Relaxed surfaces of LaPd5 (P6/mmm)

Miller indices refer to the conventional cell with roughly a = 5.3 Å, c = 4.4 Å. A slab's termination, or an adsorbate's site, needn't be the most stable one. Unless it was free, the lattice is the bulk crystal's, which may come from another functional.

A (10-10) slab (3 La and 15 Pd atoms), relaxed in PBEsol with the first 6 atoms held:
18
Lattice="4.4173 0 0 0 5.3042 0 0 0 27.8895" pbc="T T F"
Pd 0 0 12.414
Pd 2.209 1.326 13.179
Pd 2.209 3.978 13.179
Pd 0 2.652 13.945
La 0 0 15.476
Pd 2.209 2.652 15.476
Pd 0 2.652 8.166
Pd 2.209 1.34 8.615
Pd 2.209 3.965 8.615
Pd 0 0 9.24
Pd 2.209 0 10.882
La 0 2.652 10.914
Pd 0 2.652 16.956
Pd 2.209 1.326 17.829
Pd 2.209 3.978 17.829
Pd 0 0 18.641
La 0 2.652 19.739
Pd 2.209 0 20.168

A (11-20) slab (10 La and 50 Pd atoms), relaxed in PBEsol:
60
Lattice="8.8346 0 0 0 9.1872 0 0 0 28.9005" pbc="T T F"
Pd 2.209 1.755 8.171
Pd 2.209 7.432 8.171
Pd 2.209 4.594 8.958
La 0.162 0 9.313
La 4.255 0 9.313
Pd 0.006 3.137 9.269
Pd 4.411 3.137 9.269
Pd 0.006 6.051 9.269
Pd 4.411 6.051 9.269
Pd 6.626 4.594 9.55
Pd 6.626 2.05 10.262
Pd 6.626 7.137 10.262
Pd 2.209 2.5 10.665
Pd 2.209 6.687 10.665
Pd 2.209 0 11.659
Pd 4.425 1.537 11.797
Pd 8.827 1.537 11.797
La 0.014 4.594 11.808
La 4.404 4.594 11.808
Pd 4.425 7.65 11.797
Pd 8.827 7.65 11.797
Pd 6.626 0 11.964
Pd 6.626 2.467 12.977
Pd 6.626 6.72 12.977
Pd 2.209 2.123 13.28
Pd 2.209 7.064 13.28
Pd 2.209 4.594 14.32
La 0 0 14.45
La 4.417 0 14.45
Pd 0 3.057 14.45
Pd 4.417 3.057 14.45
Pd 0 6.13 14.45
Pd 4.417 6.13 14.45
Pd 6.626 4.594 14.58
Pd 6.626 2.123 15.621
Pd 6.626 7.064 15.621
Pd 2.209 2.467 15.923
Pd 2.209 6.72 15.923
Pd 2.209 0 16.936
Pd 0.008 1.537 17.103
Pd 4.41 1.537 17.103
La 4.431 4.594 17.092
La 8.821 4.594 17.092
Pd 0.008 7.65 17.103
Pd 4.41 7.65 17.103
Pd 6.626 0 17.242
Pd 6.626 2.5 18.235
Pd 6.626 6.687 18.235
Pd 2.209 2.05 18.639
Pd 2.209 7.137 18.639
Pd 2.209 4.594 19.35
La 4.58 0 19.588
La 8.672 0 19.588
Pd 4.424 3.137 19.631
Pd 8.828 3.137 19.631
Pd 4.424 6.051 19.631
Pd 8.828 6.051 19.631
Pd 6.626 4.594 19.942
Pd 6.626 1.755 20.73
Pd 6.626 7.432 20.73

A (11-21) slab (10 La and 50 Pd atoms), relaxed in PBEsol:
60
Lattice="6.9027 0 0 -1.5777 13.7149 0 0 0 27.0088" pbc="T T F"
Pd -1.342 13.435 8.136
Pd 1.353 1.886 8.928
Pd 3.57 12.054 8.913
Pd 0.215 8.4 9.048
Pd 1.126 13.227 9.029
Pd 0.064 4.323 9.085
Pd 4.692 5.706 9.07
Pd 1.965 6.429 9.12
Pd -0.88 10.974 9.056
La 5.148 1.606 9.189
La 4.214 8.5 9.225
Pd 2.61 3.984 9.901
Pd 1.596 10.712 9.983
Pd 2.92 1.577 11.099
Pd 4.952 3.86 11.117
Pd 0.535 2.828 11.242
Pd 2.022 8.389 11.206
Pd 4.051 10.663 11.19
Pd 2.651 12.935 11.196
Pd 3.403 6.066 11.344
Pd -0.392 9.566 11.296
La -0.715 12.94 11.25
La 0.046 6.11 11.38
Pd 5.344 1.444 12.26
Pd 4.439 8.295 12.431
Pd 3.268 0.226 13.436
Pd 0.846 1.379 13.436
Pd 4.082 12.755 13.444
La 2.827 3.634 13.504
Pd 6.278 3.634 13.504
La 2.038 10.491 13.504
Pd 5.489 10.491 13.504
Pd 4.808 5.888 13.573
Pd 2.386 7.042 13.573
Pd -0.006 8.228 13.565
Pd -0.363 12.688 14.578
Pd 0.309 5.824 14.749
La 5.607 1.157 15.629
Pd 2.251 1.202 15.665
Pd 4.467 11.417 15.713
Pd 5.119 4.44 15.767
Pd 1.425 8.048 15.813
La 4.791 8.043 15.758
Pd 0.025 10.32 15.819
Pd 2.053 12.593 15.803
Pd 0.702 3.408 15.891
Pd 2.734 5.691 15.91
Pd 2.48 10.271 17.026
Pd 3.044 3.284 17.108
La 0.506 5.661 17.82
La -0.138 12.483 17.784
Pd 3.688 0.839 17.889
Pd 0.962 1.562 17.939
Pd 5.589 2.945 17.924
Pd 2.95 7.756 17.979
Pd 4.956 10.009 17.953
Pd 3.861 12.583 17.961
Pd 4.3 5.382 18.081
Pd 0.506 8.928 18.096
Pd 5.418 7.548 18.873

A (20-21) slab (12 La and 60 Pd atoms), relaxed in PBEsol:
72
Lattice="10.3046 0 0 -2.7303 10.251 0 0 0 27.8667" pbc="T T F"
La 0.257 0.073 8.328
Pd 3.66 3.737 8.705
Pd 2.315 8.834 8.668
Pd 1.233 2.696 8.755
Pd -0.302 8.522 8.765
Pd 6.948 0.49 8.905
Pd 6.24 2.986 8.903
Pd 5.548 5.651 8.861
Pd 4.937 8.163 8.854
Pd 7.479 7.471 9.244
Pd 8.816 2.352 9.289
La 4.03 1.071 9.976
La 2.616 6.179 10.034
Pd 7.704 4.795 10.219
Pd 6.175 9.885 10.558
Pd -0.075 4.099 10.763
Pd -0.767 6.649 10.759
Pd 3.652 9.125 10.936
Pd 0.483 1.532 10.982
Pd 5.086 4.162 10.967
Pd -1.566 9.155 10.977
Pd 2.45 3.359 11.158
Pd 1.036 8.544 11.182
La 7.603 2.111 11.905
La 6.304 7.079 11.866
Pd 2.431 0.63 12.56
Pd 1.011 5.776 12.611
Pd 8.737 5.073 12.784
Pd 4.322 2.522 12.885
Pd 2.288 10.219 12.896
Pd 3.567 5.061 12.952
Pd 2.883 7.641 12.975
Pd 7.399 10.205 12.968
Pd 4.848 9.502 13.263
Pd 6.17 4.4 13.368
La 1.054 3.035 13.914
La -0.305 8.143 13.953
Pd 4.883 6.777 14.499
Pd 6.205 1.675 14.604
Pd 3.654 0.972 14.899
Pd 8.17 3.537 14.892
Pd 7.486 6.117 14.915
Pd 8.765 0.959 14.97
Pd 6.731 8.656 14.982
Pd 2.316 6.105 15.082
Pd 1.048 0.297 15.307
Pd -0.263 5.401 15.256
La 4.749 4.099 16.001
La 3.45 9.066 15.962
Pd -0.287 2.634 16.685
Pd -1.702 7.818 16.709
Pd 2.314 2.022 16.89
Pd 7.401 2.053 16.93
Pd 5.967 7.016 16.9
Pd 0.266 9.646 16.885
Pd 1.516 4.528 17.108
Pd 0.823 7.078 17.103
Pd 4.878 1.292 17.309
Pd 3.349 6.383 17.648
La 8.437 4.998 17.832
La 7.023 10.107 17.89
Pd 3.574 3.706 18.623
Pd 2.237 8.825 18.578
Pd 6.836 0.437 18.962
Pd 6.116 3.015 19.013
Pd 5.505 5.527 19.006
Pd 4.814 8.192 18.964
Pd 1.05 2.656 19.102
Pd -0.484 8.481 19.112
Pd 8.738 2.344 19.198
Pd 7.393 7.44 19.161
La 3.222 0.854 19.539

A (0001) slab (4 La and 20 Pd atoms), relaxed in PBEsol with the first 12 atoms held:
24
Lattice="5.3042 0 0 -2.6521 4.5936 0 0 0 31.1005" pbc="T T F"
Pd 2.652 0 12.237
Pd -1.326 2.297 12.237
Pd 1.326 2.297 12.237
La 0 0 14.446
Pd 2.652 1.531 14.446
Pd 0 3.062 14.446
Pd 2.652 0 16.655
Pd -1.326 2.297 16.655
Pd 1.326 2.297 16.655
La 0 0 18.863
Pd 2.652 1.531 18.863
Pd 0 3.062 18.863
Pd 2.652 0 7.87
Pd -1.326 2.297 7.87
Pd 1.326 2.297 7.87
La 0 0 9.804
Pd 2.652 1.531 10.063
Pd 0 3.062 10.063
Pd 2.652 0 21.094
Pd -1.326 2.297 21.094
Pd 1.326 2.297 21.094
La 0 0 22.934
Pd 2.652 1.531 23.347
Pd 0 3.062 23.347

A (10-11) slab (5 La and 25 Pd atoms), relaxed in PBEsol with the first 13 atoms held:
30
Lattice="5.3042 0 0 2.6521 6.3729 0 0 0 30.4986" pbc="T T F"
Pd 2.652 1.958 12.065
Pd 2.652 4.593 12.596
Pd 5.304 0.854 13.127
Pd 1.326 2.937 14.188
Pd 3.978 2.937 14.188
La 5.304 6.124 14.188
Pd 2.652 5.02 15.249
Pd 5.304 1.282 15.78
Pd 5.304 3.916 16.311
La 2.652 2.813 17.372
Pd 3.978 5.999 17.372
Pd 6.63 5.999 17.372
Pd 5.304 1.709 18.433
Pd 1.297 3.079 7.858
Pd 4.007 3.079 7.858
La 5.304 0.271 8.26
Pd 5.304 5.174 8.871
Pd 2.652 1.47 9.371
Pd 2.652 4.155 9.909
Pd 3.978 6.246 11.001
Pd 6.631 6.246 11.001
La 5.304 3.154 11.068
Pd 5.304 4.351 18.967
Pd 2.652 0.587 19.506
Pd 1.322 2.688 20.527
Pd 3.982 2.688 20.527
La 2.652 5.955 20.575
Pd 5.304 4.799 21.626
Pd 2.652 1.031 22.123
Pd 2.652 3.973 22.397

A (21-31) slab (14 La and 70 Pd atoms), relaxed in PBEsol:
84
Lattice="10.1939 0 0 4.4516 13.068 0 0 0 26.9511" pbc="T T F"
Pd 8.596 0.353 8.288
Pd 12.706 10.495 8.255
Pd 11.145 7.22 8.361
Pd 5.297 12.377 8.644
Pd 7.427 2.715 8.66
Pd 9.838 9.474 8.664
Pd 3.153 5.846 8.805
La 10.509 12.2 8.863
La 8.333 5.565 8.971
Pd 5.447 4.572 9.242
Pd 7.643 11.155 9.241
Pd 5.229 7.22 9.412
Pd 5.064 9.892 9.514
Pd 2.832 0.714 9.556
Pd 2.854 3.409 9.766
Pd 7.382 8.63 10.034
Pd 5.132 2.052 10.088
Pd 11.16 5.233 10.112
La 10.302 1.924 10.323
La 12.6 8.551 10.359
Pd 13.586 11.863 10.351
Pd 9.688 7.474 10.693
Pd 7.469 0.947 10.776
Pd 7.105 3.57 11.107
Pd 9.293 10.094 11.129
Pd 6.893 6.283 11.315
Pd 9.076 12.783 11.323
Pd 5.287 8.385 11.796
La 6.343 11.501 11.803
Pd 3.14 1.864 11.928
La 4.151 5.017 11.863
Pd 9.221 5.041 11.884
Pd 11.429 11.574 11.855
Pd 1.385 3.826 12.372
Pd 3.556 10.366 12.504
Pd 11.361 6.474 12.558
Pd 13.49 13.035 12.704
Pd 11.039 9.141 12.926
Pd 8.795 2.607 12.961
Pd 0.949 1.421 13.453
La 6.049 1.384 13.49
Pd 7.167 4.677 13.476
Pd 3.191 7.933 13.498
La 8.285 7.971 13.461
Pd 9.393 11.211 13.476
Pd 3.295 0.214 14.025
Pd 5.539 6.747 13.99
Pd 5.295 9.387 14.247
Pd 2.973 2.88 14.393
Pd 5.035 12.057 14.447
Pd 2.754 5.529 14.579
Pd 11.194 7.49 15.023
Pd 5.113 4.313 15.068
La 10.183 4.338 15.089
Pd 7.356 10.848 15.096
La 12.443 10.921 15.148
Pd 9.046 0.969 15.156
Pd 7.441 3.071 15.636
Pd 9.71 9.639 15.628
Pd 7.229 5.785 15.844
Pd 9.492 12.328 15.822
Pd 6.865 8.408 16.175
Pd 4.646 1.881 16.258
La 1.734 0.803 16.593
La 4.032 7.43 16.628
Pd 5.2 10.56 16.6
Pd 3.173 4.122 16.839
Pd 6.952 0.725 16.917
Pd 9.202 7.302 16.863
Pd 11.48 5.946 17.185
Pd 11.502 8.64 17.395
Pd 13.721 12.53 17.437
Pd 9.105 2.135 17.539
Pd 8.887 4.783 17.709
Pd 11.142 11.267 17.71
La 6.001 3.789 17.98
Pd 11.181 3.508 18.147
La 8.276 10.222 18.088
Pd 6.906 6.64 18.291
Pd 13.488 10.045 18.308
Pd 8.947 12.948 18.287
Pd 3.188 2.134 18.59
Pd 5.738 9.002 18.663
Pd 6.08 11.927 18.696

A (30-31) slab (16 La and 80 Pd atoms), relaxed in PBEsol:
96
Lattice="5.3042 0 0 0 28.0508 0 0 0 27.2139" pbc="T T F"
Pd 2.652 2.191 7.91
Pd 1.294 11 8.606
Pd 4.01 11 8.606
Pd 1.363 25.116 8.576
Pd 3.941 25.116 8.576
Pd 0 22.806 8.711
Pd 2.652 27.462 8.746
Pd 2.652 8.715 8.759
La 0 3.946 8.877
Pd 0 13.3 8.893
La 2.652 18.345 8.957
Pd 0 20.222 9.126
Pd 2.652 6.173 9.218
Pd 2.652 13.088 9.642
Pd 0 27.127 9.705
Pd 1.314 15.383 9.892
Pd 3.991 15.383 9.892
Pd 1.332 1.344 10.04
Pd 3.972 1.344 10.04
Pd 0 17.661 10.004
Pd 2.652 3.668 10.084
La 0 8.565 10.134
La 2.652 22.714 10.077
Pd 2.652 10.494 10.789
Pd 0 24.586 10.761
Pd 0 21.894 11.318
Pd 2.652 7.839 11.412
Pd 2.652 17.157 11.444
Pd 1.326 19.56 11.366
Pd 3.978 19.56 11.366
La 2.652 26.614 11.406
Pd 1.321 5.519 11.452
Pd 3.983 5.519 11.452
La 0 12.517 11.477
Pd 0 3.135 11.57
Pd 2.652 14.531 12.047
Pd 0 0.492 12.148
Pd 0 7.346 12.943
Pd 1.329 9.66 12.933
Pd 3.976 9.66 12.933
Pd 2.652 12.011 12.92
La 0 16.657 12.876
Pd 2.652 21.374 12.85
Pd 1.324 23.693 12.866
Pd 3.98 23.693 12.866
La 2.652 2.636 12.955
Pd 0 26.021 12.986
Pd 2.652 18.774 13.559
Pd 0 4.763 13.655
Pd 2.652 25.567 14.228
La 2.652 6.881 14.338
Pd 0 11.527 14.294
Pd 1.323 13.878 14.281
Pd 3.981 13.878 14.281
Pd 2.652 16.192 14.271
La 0 20.902 14.259
Pd 1.328 27.896 14.348
Pd 3.976 27.896 14.348
Pd 0 2.164 14.364
Pd 2.652 23.045 15.066
Pd 0 9.006 15.167
Pd 2.652 20.403 15.644
La 2.652 11.02 15.737
Pd 1.326 3.977 15.848
Pd 3.978 3.977 15.848
Pd 0 6.38 15.77
Pd 0 15.698 15.802
Pd 1.331 18.019 15.762
Pd 3.973 18.019 15.762
La 0 24.974 15.808
Pd 2.652 1.643 15.896
Pd 0 13.043 16.425
Pd 2.652 27.002 16.453
La 0 0.823 17.137
La 2.652 14.972 17.08
Pd 0 19.869 17.13
Pd 2.652 5.876 17.21
Pd 1.32 22.194 17.174
Pd 3.985 22.194 17.174
Pd 1.338 8.154 17.322
Pd 3.966 8.154 17.322
Pd 2.652 24.462 17.509
Pd 0 10.449 17.572
Pd 0 17.364 17.996
Pd 2.652 3.315 18.088
La 0 5.192 18.257
Pd 2.652 10.237 18.321
La 2.652 19.591 18.337
Pd 2.652 0.731 18.503
Pd 0 14.822 18.455
Pd 0 24.127 18.468
Pd 1.358 12.538 18.608
Pd 3.946 12.538 18.608
Pd 1.289 26.472 18.638
Pd 4.015 26.472 18.638
Pd 0 21.347 19.304

A (21-30) slab (12 La and 60 Pd atoms), relaxed in PBEsol with the first 28 atoms held:
72
Lattice="8.8346 0 0 0 14.0336 0 0 0 26.0573" pbc="T T F"
Pd 2.209 3.007 11.292
Pd 6.626 3.007 11.292
La 0 10.024 11.292
La 4.417 10.024 11.292
Pd 0 7.017 11.871
Pd 4.417 7.017 11.871
Pd 2.209 5.513 12.161
Pd 6.626 5.513 12.161
Pd 2.209 12.53 12.161
Pd 6.626 12.53 12.161
Pd 0 4.01 12.45
Pd 4.417 4.01 12.45
La 0 1.002 13.029
La 4.417 1.002 13.029
Pd 2.209 8.019 13.029
Pd 6.626 8.019 13.029
Pd 0 12.029 13.607
Pd 4.417 12.029 13.607
Pd 2.209 3.508 13.897
Pd 6.626 3.508 13.897
Pd 2.209 10.525 13.897
Pd 6.626 10.525 13.897
Pd 0 9.022 14.186
Pd 4.417 9.022 14.186
La 0 6.014 14.765
La 4.417 6.014 14.765
Pd 2.209 13.031 14.765
Pd 6.626 13.031 14.765
Pd 2.235 6.308 8.221
La 8.741 13.934 8.293
Pd 8.831 10.885 8.565
Pd 6.619 2.716 8.705
Pd 2.201 3.208 8.712
Pd 2.211 9.46 8.67
Pd 4.42 10.913 8.701
Pd 6.625 9.49 8.837
Pd 0.015 8.041 9.044
Pd 4.405 8.05 9.054
Pd 2.169 11.985 9.525
Pd 6.661 12.024 9.527
La 0.048 5.039 9.658
La 4.374 4.97 9.683
Pd 0.02 2.076 10.031
Pd 4.396 1.97 10.078
Pd 2.179 0.536 10.281
Pd 6.624 7.397 10.347
Pd 6.643 0.53 10.372
Pd 2.209 7.567 10.481
Pd 4.405 13.062 10.581
Pd 0.008 13.005 10.812
Pd 4.425 3.034 15.245
Pd 8.822 2.976 15.476
Pd 6.627 8.472 15.576
Pd 2.225 1.475 15.685
Pd 2.207 8.642 15.71
Pd 6.597 1.469 15.776
Pd 8.813 0.035 15.98
Pd 4.437 13.963 16.026
La 4.465 10.999 16.4
La 8.792 11.069 16.374
Pd 2.243 4.015 16.53
Pd 6.587 4.053 16.532
Pd 4.432 7.998 17.013
Pd 8.822 7.989 17.003
Pd 2.208 6.549 17.22
Pd 6.619 12.83 17.346
Pd 0.003 5.126 17.356
Pd 6.628 6.579 17.387
Pd 2.201 13.322 17.352
Pd 4.413 5.153 17.492
La 4.324 2.105 17.764
Pd 6.652 9.73 17.837

A (11-22) slab (14 La and 70 Pd atoms), relaxed in PBEsol:
84
Lattice="9.1872 0 0 0 13.8054 0 0 0 27.5203" pbc="T T F"
Pd 2.317 11.356 7.868
Pd 6.87 11.356 7.868
Pd 4.594 5.591 8.686
Pd 1.418 2.233 8.823
Pd 7.769 2.233 8.823
Pd 1.456 9.066 8.782
Pd 7.731 9.066 8.782
Pd 4.594 12.366 8.779
La 4.594 8.868 9.022
La 4.594 1.635 9.08
Pd 2.377 6.567 9.507
Pd 6.81 6.567 9.507
Pd 2.329 13.469 9.482
Pd 6.858 13.469 9.482
Pd 3.085 4.035 10.207
Pd 6.103 4.035 10.207
Pd 0 7.478 10.317
Pd 0 0.601 10.393
La 0 11.04 10.355
Pd 2.958 10.986 10.398
Pd 6.229 10.986 10.398
La 0 4.079 10.459
Pd 2.313 1.625 11.234
Pd 6.875 1.625 11.234
Pd 2.291 8.541 11.255
Pd 6.896 8.541 11.255
Pd 4.594 2.681 12.031
Pd 1.527 6.104 12.028
La 4.594 6.091 11.989
Pd 7.661 6.104 12.028
Pd 4.594 9.608 12.072
La 4.594 12.899 12.145
Pd 1.533 13.015 12.094
Pd 7.654 13.015 12.094
Pd 2.307 3.691 12.856
Pd 6.88 3.691 12.856
Pd 2.291 10.58 12.957
Pd 6.896 10.58 12.957
Pd 0 4.686 13.722
La 0 1.249 13.76
Pd 3.096 1.249 13.76
Pd 6.091 1.249 13.76
La 0 8.152 13.76
Pd 3.084 8.152 13.76
Pd 6.103 8.152 13.76
Pd 0 11.618 13.799
Pd 2.291 5.724 14.563
Pd 6.896 5.724 14.563
Pd 2.307 12.612 14.665
Pd 6.88 12.612 14.665
Pd 1.533 3.289 15.426
Pd 7.654 3.289 15.426
La 4.594 3.404 15.375
Pd 4.594 6.695 15.448
Pd 1.527 10.2 15.492
La 4.594 10.213 15.531
Pd 7.661 10.2 15.492
Pd 4.594 13.622 15.489
Pd 2.313 0.874 16.286
Pd 6.875 0.874 16.286
Pd 2.291 7.762 16.266
Pd 6.896 7.762 16.266
Pd 0 1.897 17.128
Pd 2.958 5.318 17.123
Pd 6.229 5.318 17.123
La 0 12.224 17.061
La 0 5.263 17.166
Pd 0 8.826 17.203
Pd 3.085 12.268 17.313
Pd 6.103 12.268 17.313
Pd 2.329 2.835 18.039
Pd 6.858 2.835 18.039
Pd 2.377 9.736 18.013
Pd 6.81 9.736 18.013
La 4.594 0.864 18.44
La 4.594 7.435 18.498
Pd 1.418 0.265 18.697
Pd 7.769 0.265 18.697
Pd 4.594 3.937 18.741
Pd 1.456 7.238 18.739
Pd 7.731 7.238 18.739
Pd 4.594 10.713 18.835
Pd 2.317 4.947 19.652
Pd 6.87 4.947 19.652

A (10-13) slab (16 La and 80 Pd atoms), relaxed in PBEsol with the first 34 atoms held:
96
Lattice="5.3042 0 0 0 28.9428 0 0 0 26.8572" pbc="T T F"
Pd 2.652 2.806 11.559
Pd 0 17.278 11.559
La 0 1.348 12.026
Pd 1.326 8.584 12.026
Pd 3.978 8.584 12.026
La 2.652 15.82 12.026
Pd 1.326 23.055 12.026
Pd 3.978 23.055 12.026
Pd 0 14.362 12.494
Pd 2.652 28.833 12.494
Pd 0 6.397 12.728
Pd 2.652 20.868 12.728
Pd 2.652 12.903 12.961
Pd 0 27.375 12.961
Pd 1.326 4.21 13.429
Pd 3.978 4.21 13.429
La 0 11.445 13.429
Pd 1.326 18.681 13.429
Pd 3.978 18.681 13.429
La 2.652 25.917 13.429
Pd 2.652 9.987 13.896
Pd 0 24.459 13.896
Pd 2.652 2.023 14.13
Pd 0 16.494 14.13
Pd 0 8.529 14.363
Pd 2.652 23.001 14.363
La 2.652 7.071 14.831
Pd 1.326 14.307 14.831
Pd 3.978 14.307 14.831
La 0 21.542 14.831
Pd 1.326 28.778 14.831
Pd 3.978 28.778 14.831
Pd 0 5.613 15.298
Pd 2.652 20.084 15.298
Pd 2.648 27.234 8.329
La 0.012 0.128 8.379
Pd 5.277 12.559 8.427
Pd 1.806 5.965 8.549
Pd 4.381 20.434 8.543
Pd 4.478 5.089 8.725
Pd 5.288 26.118 8.673
Pd 2.628 11.514 8.772
Pd 1.748 19.598 8.775
Pd 1.639 3.284 9.104
Pd 4.288 17.793 9.171
Pd 4.341 2.484 9.336
Pd 1.652 17.003 9.397
La 5.282 10.062 9.47
La 2.628 24.585 9.492
Pd 2.623 8.519 9.611
Pd 5.277 22.94 9.628
Pd 2.419 0.733 9.796
Pd 5.106 15.196 9.886
Pd 2.633 21.776 10.04
Pd 5.296 7.249 10.059
Pd 1.334 13.02 10.63
Pd 4.02 27.571 10.6
Pd 3.977 12.926 10.671
Pd 1.363 27.381 10.66
Pd 0.082 4.246 11.079
La 2.701 5.804 11.053
Pd 2.701 18.735 11.106
La 0.028 20.268 11.055
Pd 5.244 25.226 11.238
Pd 2.615 10.75 11.299
Pd 2.592 12.136 15.619
Pd 5.267 26.613 15.558
La 0.049 2.615 15.804
Pd 2.734 4.174 15.779
La 2.68 17.094 15.802
Pd 0.049 18.627 15.751
Pd 4.015 9.982 16.198
Pd 3.986 24.342 16.227
Pd 1.324 24.436 16.187
Pd 1.368 9.792 16.257
Pd 2.644 1.17 16.799
Pd 5.285 15.587 16.817
Pd 2.454 22.167 16.971
Pd 5.071 7.687 17.061
Pd 2.625 14.422 17.229
Pd 5.275 28.843 17.247
La 5.28 12.777 17.365
La 2.63 27.3 17.387
Pd 1.689 5.935 17.522
Pd 4.304 20.359 17.46
Pd 1.636 19.569 17.686
Pd 4.291 5.136 17.753
Pd 1.825 3.33 18.133
Pd 4.4 17.764 18.083
Pd 5.28 25.848 18.086
Pd 2.635 11.244 18.185
Pd 4.458 2.454 18.308
Pd 1.729 16.928 18.314
Pd 2.624 24.804 18.43
La 2.664 8.292 18.478
Pd 5.3 10.128 18.528

A (10-12) slab (12 La and 60 Pd atoms), relaxed in PBEsol:
72
Lattice="10.1939 0 0 0 10.6084 0 0 0 27.5831" pbc="T T F"
Pd 5.281 0 8.099
La 0.388 0 8.409
Pd 8.49 2.62 8.629
Pd 8.49 7.988 8.629
Pd 3.023 1.315 8.788
Pd 3.023 9.293 8.788
Pd 3.029 3.992 8.912
Pd 3.029 6.616 8.912
Pd 7.784 0 8.95
Pd 7.365 5.304 9.195
Pd 0.913 2.611 9.719
Pd 0.913 7.998 9.719
La 6.016 2.565 9.917
La 6.016 8.043 9.917
Pd 4.821 5.304 10.357
Pd 4.523 0 10.591
Pd 9.082 3.983 10.802
Pd 9.082 6.625 10.802
Pd 9.129 1.323 10.89
Pd 9.129 9.285 10.89
Pd 3.243 2.607 11.153
Pd 3.243 8.001 11.153
La 1.94 5.304 11.607
Pd 6.971 0 11.67
Pd 7.054 5.304 11.863
La 1.883 0 11.974
Pd 0.553 2.756 12.469
Pd 0.553 7.853 12.469
Pd 4.92 3.98 12.72
Pd 4.92 6.629 12.72
Pd 4.961 1.333 12.84
Pd 4.961 9.275 12.84
Pd 9.461 5.304 13.104
Pd 9.236 0 13.206
Pd 2.871 2.653 13.792
La 7.968 2.717 13.792
La 7.968 7.891 13.792
Pd 2.871 7.956 13.792
Pd 6.7 0 14.377
Pd 6.475 5.304 14.479
Pd 0.781 1.333 14.743
Pd 0.781 9.275 14.743
Pd 0.823 3.98 14.863
Pd 0.823 6.629 14.863
Pd 5.189 2.756 15.114
Pd 5.189 7.853 15.114
La 3.859 0 15.609
Pd 8.882 5.304 15.72
Pd 8.965 0 15.913
La 3.803 5.304 15.976
Pd 2.499 2.607 16.43
Pd 2.499 8.001 16.43
Pd 6.808 1.323 16.693
Pd 6.808 9.285 16.693
Pd 6.854 3.983 16.781
Pd 6.854 6.625 16.781
Pd 1.219 0 16.992
Pd 0.921 5.304 17.226
La 9.92 2.565 17.667
La 9.92 8.043 17.667
Pd 4.829 2.611 17.864
Pd 4.829 7.998 17.864
Pd 8.572 5.304 18.388
Pd 8.153 0 18.633
Pd 2.713 3.992 18.671
Pd 2.713 6.616 18.671
Pd 2.719 1.315 18.795
Pd 2.719 9.293 18.795
Pd 7.446 2.62 18.954
Pd 7.446 7.988 18.954
La 5.355 0 19.174
Pd 0.462 0 19.484
